Relaxed structures from a DFT study of gaseous Fe(C2H4)(CO)4; name: tetracarbonyl(ethylene)iron

They can include metastable forms and fragments. An ion may have rearranged or come apart. Learned potentials proposed many of the starting structures.

The neutral form of Fe(C2H4)(CO)4 (6 C, 1 Fe, 4 H and 4 O atoms, singlet), relaxed in ωB97X-D3(BJ):
15
pbc="F F F"
Fe 0.24 -0.039 -0.471
C -0.363 0.75 1.358
C -0.93 -0.534 1.178
H -0.983 1.644 1.244
H 0.474 0.887 2.05
H -0.534 -1.391 1.73
H -1.99 -0.634 0.924
C 0.087 -1.476 -1.543
O -0.015 -2.393 -2.217
C 1.29 1.255 -1.149
O 1.956 2.082 -1.572
C 1.657 -0.792 0.387
O 2.528 -1.262 0.951
C -1.239 0.715 -1.216
O -2.179 1.187 -1.653

The cation of Fe(C2H4)(CO)4 (6 C, 1 Fe, 4 H and 4 O atoms, charge +1, doublet), relaxed in ωB97X-D3(BJ):
15
pbc="F F F"
Fe 0.102 -0.298 -0.481
C -0.318 0.902 1.475
C -1.001 -0.281 1.506
H -0.801 1.829 1.149
H 0.655 1.01 1.963
H -0.602 -1.153 2.036
H -2.057 -0.334 1.221
C 0.342 -1.387 -1.996
O 0.498 -2.027 -2.911
C 1.21 1.182 -0.98
O 1.861 2.052 -1.278
C 1.52 -1.191 0.385
O 2.371 -1.707 0.913
C -1.434 0.464 -1.27
O -2.345 0.938 -1.731

The anion of Fe(C2H4)(CO)4 (6 C, 1 Fe, 4 H and 4 O atoms, charge -1, doublet), relaxed in ωB97X-D3(BJ):
15
pbc="F F F"
Fe 0.46 -0.482 -1.733
C -0.286 0.138 2.357
C -1.528 0.54 2.633
H 0.031 -0.08 1.33
H 0.462 0.01 3.149
H -1.852 0.758 3.658
H -2.267 0.666 1.834
C 0.815 -0.502 -3.483
O 1.074 -0.471 -4.616
C 1.295 1.024 -1.304
O 1.844 2.007 -1.022
C 1.379 -1.603 -0.696
O 2.007 -2.286 0.005
C -1.19 -0.031 -1.232
O -2.244 0.312 -0.879
